Relaxed structures: F-43m ZnSe(100) on P42/mnm MgF2(100)

6 cells of ZnSe(100) on 7 of MgF2(100), with [010] along [01-1]; the film is strained by +5.0% and −3.2% in the plane and −0.8% along its normal. The learned potential PET-MAD placed the film on the substrate, for up to three pairs of terminations. DFT then relaxed up to 6 Å on each side of the interface, with the rest of the substrate held and the rest of the film rigid, and the same atoms of each slab alone.

The interface (112 F, 56 Mg, 42 Se and 42 Zn atoms), relaxed in r2SCAN+rVV10:
252
Lattice="3.0267 4.5863 0 -15.1333 9.1727 0 0 0 51.2" pbc="T T F"
F -0.001 1.638 6.676
F -9.081 6.224 6.676
F -6.054 6.224 6.676
F -3.028 6.224 6.676
F -0.001 6.224 6.676
F -12.108 10.811 6.676
F -9.081 10.811 6.676
Mg -1.514 2.237 7.658
Mg -10.594 6.823 7.658
Mg -7.567 6.823 7.658
Mg -4.541 6.823 7.658
Mg -1.514 6.823 7.658
Mg -13.621 11.409 7.658
Mg -10.594 11.409 7.658
F -3.027 3.308 8.505
F 0 3.308 8.505
F -12.107 7.894 8.505
F -9.08 7.894 8.505
F -6.054 7.894 8.505
F -3.027 7.894 8.505
F -12.107 12.48 8.505
F -1.514 0.953 9.118
F -7.567 5.539 9.118
F -4.541 5.539 9.118
F -1.514 5.539 9.118
F -13.621 10.126 9.118
F -10.594 10.126 9.118
F -7.567 10.126 9.118
Mg -0.001 0.003 9.995
Mg -6.054 4.589 9.995
Mg -3.027 4.589 9.995
Mg -0.001 4.589 9.995
Mg -12.107 9.176 9.995
Mg -9.081 9.176 9.995
Mg -6.054 9.176 9.995
F -4.54 3.659 10.884
F -1.514 3.659 10.884
F 1.513 3.659 10.884
F -10.594 8.246 10.884
F -7.567 8.246 10.884
F -4.54 8.246 10.884
F -10.594 12.832 10.884
F 0 1.375 11.405
F -9.08 5.961 11.405
F -6.053 5.961 11.405
F -3.027 5.961 11.405
F 0 5.961 11.405
F -12.107 10.547 11.405
F -9.08 10.547 11.405
Mg -1.513 2.293 12.305
Mg 1.513 2.293 12.305
Mg -10.593 6.88 12.305
Mg -7.567 6.88 12.305
Mg -4.54 6.88 12.305
Mg -1.513 6.879 12.305
Mg -10.593 11.466 12.305
F -3.027 3.198 13.21
F 0 3.198 13.21
F -12.107 7.784 13.21
F -9.08 7.784 13.21
F -6.053 7.784 13.21
F -3.027 7.784 13.21
F -12.107 12.371 13.21
F -7.567 5.491 13.694
F -4.54 5.491 13.694
F -1.513 5.491 13.694
F 1.513 5.491 13.694
F -13.62 10.078 13.694
F -10.593 10.078 13.694
F -7.567 10.078 13.694
Mg 0 0 14.598
Mg -6.053 4.586 14.598
Mg -3.027 4.586 14.598
Mg 0 4.586 14.598
Mg -12.107 9.173 14.598
Mg -9.08 9.173 14.598
Mg -6.053 9.173 14.598
F -4.54 3.682 15.503
F -1.513 3.681 15.503
F 1.513 3.681 15.503
F -13.62 8.268 15.503
F -10.593 8.268 15.503
F -7.567 8.268 15.503
F -4.54 8.268 15.503
F 0 1.388 15.987
F -9.08 5.975 15.987
F -6.053 5.975 15.987
F -3.027 5.975 15.987
F 0 5.975 15.987
F -12.107 10.561 15.987
F -9.08 10.561 15.987
Mg -1.513 2.293 16.892
Mg 1.513 2.293 16.892
Mg -10.593 6.88 16.892
Mg -7.567 6.88 16.892
Mg -4.54 6.88 16.892
Mg -1.513 6.879 16.892
Mg -10.593 11.466 16.892
F -3.027 3.198 17.797
F 0 3.198 17.797
F -12.107 7.784 17.797
F -9.08 7.784 17.797
F -6.053 7.784 17.797
F -3.027 7.784 17.797
F -12.107 12.371 17.797
F -7.567 5.491 18.28
F -4.54 5.491 18.28
F -1.513 5.491 18.28
F 1.513 5.491 18.28
F -13.62 10.078 18.28
F -10.593 10.078 18.28
F -7.567 10.078 18.28
Mg 0 0 19.185
Mg -6.053 4.586 19.185
Mg -3.027 4.586 19.185
Mg 0 4.586 19.185
Mg -12.107 9.173 19.185
Mg -9.08 9.173 19.185
Mg -6.053 9.173 19.185
F 1.504 3.645 20.057
F -4.532 3.665 20.084
F -1.524 3.654 20.068
F -10.584 8.243 20.072
F -4.537 8.245 20.067
F -7.57 8.252 20.082
F -10.587 12.815 20.057
F -0.01 1.345 20.63
F 0.001 5.945 20.639
F -9.07 5.954 20.633
F -6.061 5.954 20.622
F -3.02 5.956 20.614
F -12.113 10.511 20.622
F -9.063 10.527 20.619
Mg -1.518 2.305 21.505
Mg 1.506 2.29 21.504
Mg -10.579 6.89 21.508
Mg -7.568 6.913 21.53
Mg -4.542 6.896 21.504
Mg -1.512 6.902 21.515
Mg -10.582 11.456 21.496
F -0.023 3.295 22.296
F -12.082 7.847 22.336
F -6.048 7.885 22.338
F -12.102 12.448 22.256
F -3.013 3.256 22.421
F -9.096 7.864 22.414
F -3.02 7.856 22.353
F -7.56 5.638 23.016
F -4.534 5.622 22.988
F -1.513 5.601 22.99
F -13.635 10.194 23.028
F -10.599 10.151 22.975
F -7.572 10.239 23.049
F -1.477 1.074 23.059
Mg -6.063 4.54 23.824
Mg 0.039 4.553 23.758
Mg -12.136 9.111 23.807
Mg -6.053 9.142 23.835
Mg -12.092 13.615 23.794
Mg -3.024 4.578 23.879
Mg -9.071 9.162 23.902
F 1.501 3.622 24.503
F -10.586 12.764 24.548
F -7.546 8.395 24.73
F -4.553 8.411 24.711
F -4.552 3.94 24.785
F -1.427 4.033 24.881
F -10.641 8.668 24.952
Zn -0.932 3.654 27.138
Zn -10.896 9.608 27.055
Zn -5.861 6.679 27.291
Se -8.072 6.206 27.352
Se -3.642 7.049 27.443
Se -13.131 9.363 27.409
Se -8.718 10.203 27.354
Se -3.104 3.122 27.546
Se 1.278 4.099 27.493
Zn -8.414 8.205 28.817
Zn -4.369 8.946 28.89
Zn -13.449 11.294 28.901
Zn -9.439 12.043 28.866
Zn -3.37 5.116 28.951
Zn 0.655 5.905 29.027
Se -10.422 7.837 30.235
Se -6.411 8.574 30.245
Se -0.314 1.712 30.312
Se -5.415 4.775 30.299
Se -1.377 5.504 30.349
Se -11.423 11.643 30.272
Zn -0.843 3.599 31.746
Zn -5.899 6.689 31.725
Zn -1.861 7.443 31.729
Zn -10.935 9.729 31.709
Zn -6.904 10.506 31.693
Zn -11.94 13.547 31.72
Se -2.866 3.235 33.078
Se 1.169 4 33.078
Se -7.911 6.293 33.078
Se -3.875 7.057 33.078
Se -12.955 9.35 33.078
Se -8.92 10.115 33.078
Zn -3.371 5.146 34.512
Zn 0.664 5.91 34.512
Zn -8.416 8.203 34.512
Zn -4.38 8.968 34.512
Zn -13.46 11.261 34.512
Zn -9.425 12.025 34.512
Se -0.344 1.706 35.879
Se -5.388 4.764 35.879
Se -1.353 5.528 35.879
Se -10.433 7.822 35.879
Se -6.397 8.586 35.879
Se -11.442 11.644 35.879
Zn -0.849 3.617 37.313
Zn -5.893 6.675 37.313
Zn -1.858 7.439 37.313
Zn -10.938 9.732 37.313
Zn -6.902 10.496 37.313
Zn -11.947 13.554 37.313
Se -2.866 3.235 38.68
Se 1.169 4 38.68
Se -7.911 6.293 38.68
Se -3.875 7.057 38.68
Se -12.955 9.35 38.68
Se -8.92 10.115 38.68
Zn -3.371 5.146 40.114
Zn 0.664 5.91 40.114
Zn -8.416 8.203 40.114
Zn -4.38 8.968 40.114
Zn -13.46 11.261 40.114
Zn -9.425 12.025 40.114
Se -0.333 1.718 41.478
Se -5.378 4.775 41.478
Se -1.366 5.518 41.478
Se -10.422 7.833 41.478
Se -6.41 8.575 41.478
Se -11.454 11.633 41.478
Zn -0.847 3.619 42.945
Zn -5.892 6.676 42.945
Zn -1.857 7.439 42.912
Zn -10.936 9.734 42.945
Zn -6.901 10.497 42.912
Zn -11.946 13.555 42.912
Se -2.826 2.984 44.348
Se 1.129 4.256 44.347
Se -7.871 6.042 44.348
Se -3.916 7.314 44.347
Se -12.915 9.1 44.348
Se -8.96 10.371 44.347
Zn -3.367 5.15 44.48
Zn -8.411 8.208 44.48
Zn -13.456 11.265 44.48

The strained slab of F-43m ZnSe(100) alone (42 Se and 42 Zn atoms), relaxed in r2SCAN+rVV10:
84
Lattice="3.0267 4.5863 0 -15.1333 9.1727 0 0 0 30.24" pbc="T T F"
Zn -0.844 3.623 6.546
Zn -5.889 6.681 6.547
Zn -10.933 9.74 6.546
Se -3.047 3.177 6.638
Se 1.363 4.059 6.636
Se -8.093 6.235 6.639
Se -3.681 7.117 6.637
Se -13.138 9.294 6.636
Se -8.726 10.174 6.636
Zn -3.363 5.147 8.099
Zn 0.677 5.911 8.133
Zn -8.408 8.206 8.099
Zn -4.368 8.97 8.134
Zn -13.452 11.263 8.098
Zn -9.413 12.028 8.132
Se -0.33 1.723 9.502
Se -5.374 4.78 9.502
Se -1.348 5.518 9.499
Se -10.421 7.837 9.5
Se -6.393 8.576 9.499
Se -11.438 11.632 9.499
Zn -0.835 3.623 10.942
Zn -5.879 6.681 10.941
Zn -1.843 7.442 10.925
Zn -10.924 9.737 10.941
Zn -6.888 10.501 10.925
Zn -11.933 13.557 10.925
Se -2.854 3.24 12.292
Se 1.182 4.004 12.292
Se -7.898 6.298 12.292
Se -3.863 7.062 12.292
Se -12.943 9.355 12.292
Se -8.907 10.12 12.292
Zn -3.359 5.151 13.726
Zn 0.676 5.915 13.726
Zn -8.403 8.208 13.726
Zn -4.368 8.972 13.726
Zn -13.448 11.266 13.726
Zn -9.412 12.03 13.726
Se -0.332 1.711 15.093
Se -5.376 4.769 15.093
Se -1.341 5.533 15.093
Se -10.421 7.826 15.093
Se -6.385 8.591 15.093
Se -11.43 11.648 15.093
Zn -0.837 3.622 16.527
Zn -5.881 6.679 16.527
Zn -1.846 7.444 16.527
Zn -10.926 9.737 16.527
Zn -6.89 10.501 16.527
Zn -11.935 13.559 16.527
Se -2.854 3.24 17.894
Se 1.182 4.004 17.894
Se -7.898 6.298 17.894
Se -3.863 7.062 17.894
Se -12.943 9.355 17.894
Se -8.907 10.12 17.894
Zn -3.359 5.151 19.328
Zn 0.676 5.915 19.328
Zn -8.403 8.208 19.328
Zn -4.368 8.972 19.328
Zn -13.448 11.266 19.328
Zn -9.412 12.03 19.328
Se -0.321 1.722 20.692
Se -5.365 4.78 20.692
Se -1.353 5.522 20.692
Se -10.41 7.838 20.692
Se -6.398 8.58 20.692
Se -11.442 11.637 20.692
Zn -1.844 7.444 22.126
Zn -6.889 10.502 22.126
Zn -11.933 13.559 22.126
Zn -0.835 3.623 22.159
Zn -5.879 6.681 22.159
Zn -10.924 9.738 22.159
Se -2.814 2.989 23.562
Se 1.141 4.261 23.561
Se -7.858 6.047 23.562
Se -3.903 7.318 23.561
Se -12.903 9.104 23.562
Se -8.948 10.376 23.561
Zn -3.354 5.155 23.694
Zn -8.399 8.212 23.694
Zn -13.443 11.27 23.694

The interface (112 F, 56 Mg, 42 Se and 42 Zn atoms), relaxed in r2SCAN+rVV10:
252
Lattice="3.0267 4.5863 0 -15.1333 9.1727 0 0 0 51.84" pbc="T T F"
F -0.001 1.638 6.555
F -9.081 6.224 6.555
F -6.054 6.224 6.555
F -3.028 6.224 6.555
F -0.001 6.224 6.555
F -12.108 10.811 6.555
F -9.081 10.811 6.555
Mg -1.514 2.237 7.537
Mg -10.594 6.823 7.537
Mg -7.567 6.823 7.537
Mg -4.541 6.823 7.537
Mg -1.514 6.823 7.537
Mg -13.621 11.409 7.537
Mg -10.594 11.409 7.537
F -3.027 3.308 8.384
F 0 3.308 8.384
F -12.107 7.894 8.384
F -9.08 7.894 8.384
F -6.054 7.894 8.384
F -3.027 7.894 8.384
F -12.107 12.48 8.384
F -1.514 0.953 8.997
F -7.567 5.539 8.997
F -4.541 5.539 8.997
F -1.514 5.539 8.997
F -13.621 10.126 8.997
F -10.594 10.126 8.997
F -7.567 10.126 8.997
Mg -0.001 0.003 9.875
Mg -6.054 4.589 9.875
Mg -3.027 4.589 9.875
Mg -0.001 4.589 9.875
Mg -12.107 9.176 9.875
Mg -9.081 9.176 9.875
Mg -6.054 9.176 9.875
F -4.54 3.659 10.764
F -1.514 3.659 10.764
F 1.513 3.659 10.764
F -10.594 8.246 10.764
F -7.567 8.246 10.764
F -4.54 8.246 10.764
F -10.594 12.832 10.764
F 0 1.375 11.284
F -9.08 5.961 11.284
F -6.053 5.961 11.284
F -3.027 5.961 11.284
F 0 5.961 11.284
F -12.107 10.547 11.284
F -9.08 10.547 11.284
Mg -1.513 2.293 12.185
Mg 1.513 2.293 12.185
Mg -10.593 6.88 12.185
Mg -7.567 6.88 12.185
Mg -4.54 6.88 12.185
Mg -1.513 6.879 12.185
Mg -10.593 11.466 12.185
F -3.027 3.198 13.09
F 0 3.198 13.09
F -12.107 7.784 13.09
F -9.08 7.784 13.09
F -6.053 7.784 13.09
F -3.027 7.784 13.09
F -12.107 12.371 13.09
F -7.567 5.491 13.573
F -4.54 5.491 13.573
F -1.513 5.491 13.573
F 1.513 5.491 13.573
F -13.62 10.078 13.573
F -10.593 10.078 13.573
F -7.567 10.078 13.573
Mg 0 0 14.478
Mg -6.053 4.586 14.478
Mg -3.027 4.586 14.478
Mg 0 4.586 14.478
Mg -12.107 9.173 14.478
Mg -9.08 9.173 14.478
Mg -6.053 9.173 14.478
F -4.54 3.682 15.383
F -1.513 3.681 15.383
F 1.513 3.681 15.383
F -13.62 8.268 15.383
F -10.593 8.268 15.383
F -7.567 8.268 15.383
F -4.54 8.268 15.383
F 0 1.388 15.867
F -9.08 5.975 15.867
F -6.053 5.975 15.867
F -3.027 5.975 15.867
F 0 5.975 15.867
F -12.107 10.561 15.867
F -9.08 10.561 15.867
Mg -1.513 2.293 16.771
Mg 1.513 2.293 16.771
Mg -10.593 6.88 16.771
Mg -7.567 6.88 16.771
Mg -4.54 6.88 16.771
Mg -1.513 6.879 16.771
Mg -10.593 11.466 16.771
F -3.027 3.198 17.676
F 0 3.198 17.676
F -12.107 7.784 17.676
F -9.08 7.784 17.676
F -6.053 7.784 17.676
F -3.027 7.784 17.676
F -12.107 12.371 17.676
F -7.567 5.491 18.16
F -4.54 5.491 18.16
F -1.513 5.491 18.16
F 1.513 5.491 18.16
F -13.62 10.078 18.16
F -10.593 10.078 18.16
F -7.567 10.078 18.16
Mg 0 0 19.064
Mg -6.053 4.586 19.064
Mg -3.027 4.586 19.064
Mg 0 4.586 19.064
Mg -12.107 9.173 19.064
Mg -9.08 9.173 19.064
Mg -6.053 9.173 19.064
F -4.532 3.664 19.995
F -1.508 3.703 20.002
F 1.512 3.686 19.984
F -13.631 8.271 19.993
F -10.598 8.289 20.009
F -7.57 8.268 19.962
F -4.534 8.278 19.99
F -9.11 6.009 20.4
F -6.035 5.994 20.419
F -12.119 10.569 20.435
F -9.075 10.579 20.419
F -0.022 1.416 20.464
F -3.013 5.957 20.5
F 0.013 5.984 20.509
Mg -7.578 6.855 21.32
Mg -1.521 2.361 21.418
Mg -10.594 6.86 21.388
Mg -4.558 6.9 21.39
Mg -1.495 6.862 21.437
Mg -10.597 11.405 21.355
Mg -13.615 11.451 21.354
F 0.06 3.206 22.338
F -12.155 7.707 22.294
F -9.042 7.71 22.329
F -3.003 7.718 22.33
F -6.127 7.751 22.285
F -12.1 12.327 22.315
F -3.05 3.249 22.405
F -7.652 5.362 22.569
F -10.57 9.938 22.685
F -7.612 9.976 22.693
F -1.452 0.939 22.759
F -4.631 5.497 22.751
F -13.588 10.093 22.753
F -1.444 5.446 22.911
Mg -6.178 4.576 23.637
Mg -15.067 9.148 23.647
Mg 0.137 4.58 23.722
Mg -12.082 9.037 23.698
Mg -9.104 9.096 23.737
Mg -6.079 9.15 23.696
Mg -3.182 4.788 23.836
F -10.535 7.961 24.509
F -4.6 8.269 24.515
F -13.635 8.599 24.734
F -4.781 4.208 24.939
F 1.66 4.264 24.888
F -7.59 9.384 25.045
F -2.71 6.11 25.186
Se -1.493 3.259 25.306
Se -7.225 6.481 25.363
Se -11.104 10.487 25.587
Zn -5.988 4.991 26.655
Zn -2.075 5.167 26.732
Zn -7.014 8.323 26.786
Zn -11.129 8.482 26.804
Zn -1.121 1.959 27.167
Zn -12.055 11.704 27.248
Se -5.04 8.92 28.107
Se -4.076 5.133 28.158
Se -0.146 5.883 28.2
Se -9.088 8.266 28.168
Se 0.975 2.16 28.333
Se -9.954 12.263 28.332
Zn -8.594 6.266 29.531
Zn -3.666 3.249 29.636
Zn -4.622 7.08 29.61
Zn -9.5 10.186 29.607
Zn 0.416 4.088 29.746
Zn -13.582 9.448 29.829
Se -1.619 3.643 31.014
Se 2.481 4.442 31.032
Se -6.62 6.699 30.994
Se -2.61 7.462 31.015
Se -11.526 9.839 31.049
Se -7.54 10.556 31.011
Zn -1.041 1.757 32.452
Zn -6.085 4.815 32.452
Zn -2.05 5.58 32.452
Zn -11.13 7.873 32.452
Zn -7.094 8.637 32.452
Zn -12.139 11.695 32.452
Se 0.977 2.14 33.819
Se -4.067 5.198 33.819
Se -0.032 5.962 33.819
Se -9.112 8.255 33.819
Se -5.076 9.02 33.819
Se -10.12 12.077 33.819
Zn -3.563 3.286 35.252
Zn 0.472 4.051 35.252
Zn -8.608 6.344 35.252
Zn -4.572 7.108 35.252
Zn -13.652 9.401 35.252
Zn -9.617 10.166 35.252
Se -1.545 3.669 36.619
Se 2.491 4.433 36.619
Se -6.589 6.727 36.619
Se -2.554 7.491 36.619
Se -11.634 9.784 36.619
Se -7.598 10.549 36.619
Zn -1.041 1.757 38.053
Zn -6.085 4.815 38.053
Zn -2.05 5.58 38.053
Zn -11.13 7.873 38.053
Zn -7.094 8.637 38.053
Zn -12.139 11.695 38.053
Se 0.977 2.14 39.42
Se -4.067 5.198 39.42
Se -0.032 5.962 39.42
Se -9.112 8.255 39.42
Se -5.076 9.02 39.42
Se -10.12 12.077 39.42
Zn 0.456 4.072 40.848
Zn -4.589 7.13 40.848
Zn -9.633 10.187 40.848
Zn -3.545 3.265 40.851
Zn -8.59 6.323 40.851
Zn -13.634 9.381 40.851
Se 2.488 4.438 42.2
Se -2.557 7.496 42.2
Se -7.601 10.553 42.2
Se -1.543 3.67 42.268
Se -6.588 6.728 42.268
Se -11.632 9.786 42.268
Zn -0.517 1.873 43.567
Zn -5.562 4.93 43.567
Zn -2.57 5.476 43.561
Zn -10.606 7.988 43.567
Zn -7.614 8.534 43.561
Zn -12.659 11.592 43.561
Se 0.984 2.136 45.275
Se -4.061 5.194 45.275
Se -9.105 8.252 45.275

The strained slab of F-43m ZnSe(100) alone (42 Se and 42 Zn atoms), relaxed in r2SCAN+rVV10:
84
Lattice="3.0267 4.5863 0 -15.1333 9.1727 0 0 0 33.6" pbc="T T F"
Se -1.558 3.656 6.767
Se -6.604 6.713 6.767
Se -11.647 9.771 6.767
Zn -1.158 2.215 8.502
Zn -1.946 5.106 8.497
Zn -6.202 5.272 8.502
Zn -6.991 8.163 8.497
Zn -11.246 8.33 8.502
Zn -12.035 11.222 8.497
Se 0.969 2.136 9.74
Se -4.075 5.193 9.74
Se -9.119 8.25 9.741
Se -0.043 5.959 9.801
Se -5.088 9.017 9.801
Se -10.132 12.074 9.801
Zn -3.594 3.289 11.222
Zn 0.494 4.044 11.219
Zn -8.64 6.346 11.223
Zn -4.55 7.101 11.22
Zn -13.683 9.404 11.222
Zn -9.594 10.159 11.219
Se -1.551 3.665 12.568
Se 2.484 4.429 12.589
Se -6.595 6.722 12.568
Se -2.56 7.488 12.589
Se -11.639 9.78 12.567
Se -7.605 10.545 12.59
Zn -1.043 1.755 14.01
Zn -6.088 4.812 14.01
Zn -2.052 5.577 14.01
Zn -11.132 7.87 14.01
Zn -7.097 8.634 14.01
Zn -12.141 11.692 14.01
Se 0.975 2.138 15.377
Se -4.069 5.195 15.377
Se -0.034 5.96 15.377
Se -9.114 8.253 15.377
Se -5.078 9.017 15.377
Se -10.123 12.075 15.377
Zn -3.566 3.284 16.811
Zn 0.47 4.048 16.811
Zn -8.61 6.341 16.811
Zn -4.574 7.106 16.811
Zn -13.654 9.399 16.811
Zn -9.619 10.163 16.811
Se -1.547 3.666 18.178
Se 2.488 4.431 18.178
Se -6.592 6.724 18.178
Se -2.556 7.488 18.178
Se -11.636 9.781 18.178
Se -7.601 10.546 18.178
Zn -1.043 1.755 19.612
Zn -6.088 4.812 19.612
Zn -2.052 5.577 19.612
Zn -11.132 7.87 19.612
Zn -7.097 8.634 19.612
Zn -12.141 11.692 19.612
Se 0.975 2.138 20.979
Se -4.069 5.195 20.979
Se -0.034 5.96 20.979
Se -9.114 8.253 20.979
Se -5.078 9.017 20.979
Se -10.123 12.075 20.979
Zn -3.548 3.263 22.41
Zn 0.453 4.07 22.406
Zn -8.592 6.32 22.41
Zn -4.591 7.127 22.406
Zn -13.637 9.378 22.41
Zn -9.635 10.185 22.406
Se -1.545 3.668 23.826
Se 2.485 4.435 23.758
Se -6.59 6.726 23.826
Se -2.559 7.493 23.758
Se -11.634 9.783 23.826
Se -7.604 10.551 23.758
Zn -0.52 1.87 25.126
Zn -5.564 4.928 25.126
Zn -2.572 5.474 25.12
Zn -10.608 7.985 25.126
Zn -7.616 8.531 25.12
Zn -12.661 11.589 25.12
Se 0.981 2.134 26.833
Se -4.063 5.191 26.833
Se -9.108 8.249 26.833
